Relaxed structures: SrTiO3/SrGeO3 on LSAT(001)

Each layer is strained to the substrate's lattice, and an alloy is one ordered cell. In a superlattice, the layers' middles were held while the interfaces relaxed.

Bulk SrTiO3, strained in its (001) plane, started from a⁻a⁻c⁺ tilts (SrTiO3), relaxed in r2SCAN:
{"group": "Pnma", "cell": {"a": 5.463, "b": 7.867, "c": 5.463}, "sites": [["O", "4c", 0.0004, 0.25, 0.0192], ["O", "8d", 0.242, 0.0098, 0.742], ["Sr", "4c", 0.0019, 0.75, 0.4991], ["Ti", "4a", 0, 0, 0]]}

A superlattice of the two layers (11 Ge, 72 O, 24 Sr and 13 Ti atoms), relaxed in r2SCAN:
120
Lattice="5.463 0 0 0 5.463 0 0 -0.0001 46.3015" pbc="T T T"
O 0.055 0 1.869
Sr 2.731 0 1.883
Sr 0.003 2.731 1.883
O 2.687 2.731 1.906
O 4.102 1.365 3.706
O 4.098 4.101 3.706
Ge 5.46 0 3.752
O 1.366 1.362 3.801
Ge 2.734 2.731 3.765
O 1.362 4.097 3.801
Sr 2.734 0 5.638
O 5.374 0 5.64
O 2.82 2.731 5.638
Sr 5.461 2.731 5.638
O 1.366 1.366 7.448
O 1.366 4.097 7.448
Ge 0 0 7.518
Ge 2.732 2.732 7.518
O 4.097 1.366 7.588
O 4.097 4.097 7.588
O 0.104 0 9.398
Sr 2.728 0 9.398
Sr 0.003 2.731 9.398
O 2.627 2.732 9.398
O 4.097 1.366 11.207
O 4.097 4.097 11.207
Ge 0 0 11.277
O 1.366 1.366 11.348
Ge 2.732 2.732 11.277
O 1.366 4.097 11.348
Sr 2.735 0 13.157
O 5.359 0 13.157
O 2.836 2.731 13.157
Sr 5.46 2.732 13.157
Ge 5.461 0.001 15.038
O 1.363 1.369 14.977
Ge 2.734 2.732 15.038
O 1.369 4.1 14.977
O 4.095 1.364 15.101
O 4.1 4.095 15.101
O 0.079 0 16.919
Sr 2.728 0.002 16.92
Sr 0.003 2.733 16.919
O 2.653 2.732 16.919
Ge 0.002 0.001 18.801
O 1.382 1.351 18.849
O 4.113 1.382 18.765
Ge 2.73 2.732 18.801
O 1.35 4.082 18.849
O 4.082 4.114 18.765
Sr 2.732 0.002 20.675
O 5.422 0 20.668
O 2.773 2.731 20.668
Sr 5.462 2.733 20.675
Ti 5.461 0 22.649
O 1.266 1.466 22.637
Ti 2.733 2.732 22.649
O 1.467 4.198 22.636
O 3.997 1.264 22.675
O 4.199 3.996 22.675
O 0.019 0 24.613
Sr 0 2.73 24.608
O 2.713 2.732 24.613
Sr 2.731 5.461 24.608
O 1.499 1.232 26.594
O 4.229 1.496 26.578
Ti 2.73 2.73 26.587
O 1.234 3.964 26.594
O 3.966 4.227 26.578
Ti 0.002 5.461 26.587
O 5.458 0 28.559
O 2.736 2.731 28.559
Sr 5.462 2.73 28.557
Sr 2.733 5.461 28.557
Ti 0 0 30.532
O 3.964 1.233 30.532
O 1.233 1.499 30.532
Ti 2.732 2.731 30.532
O 4.23 3.964 30.532
O 1.499 4.23 30.532
O 0 0 32.503
Sr 2.731 0 32.503
Sr 0 2.731 32.503
O 2.732 2.731 32.503
Ti 0 0 34.474
O 1.499 1.233 34.474
O 4.23 1.499 34.474
Ti 2.732 2.731 34.474
O 1.233 3.964 34.474
O 3.964 4.23 34.474
O 0 0 36.445
Sr 2.732 0 36.445
Sr 0 2.731 36.445
O 2.731 2.731 36.445
Ti 0.001 0.001 38.42
O 3.965 1.234 38.421
O 1.233 1.499 38.414
Ti 2.73 2.732 38.413
O 4.229 3.966 38.42
O 1.499 4.231 38.414
O 0.01 0 40.394
Sr 2.731 0.002 40.392
Sr 0 2.733 40.392
O 2.721 2.731 40.384
O 4.215 1.483 42.342
Ti 2.733 2.732 42.344
O 3.98 4.215 42.343
Ti 5.462 0.001 42.367
O 1.483 1.249 42.366
O 1.249 3.98 42.366
Sr 2.732 0 44.332
O 5.438 0 44.344
Sr 0 2.731 44.333
O 2.755 2.731 44.317
Ge 0.001 0 46.246
O 1.33 1.355 46.224
O 1.357 4.133 46.223
O 4.109 1.328 46.271
Ti 2.729 2.731 46.251
O 4.135 4.106 46.271
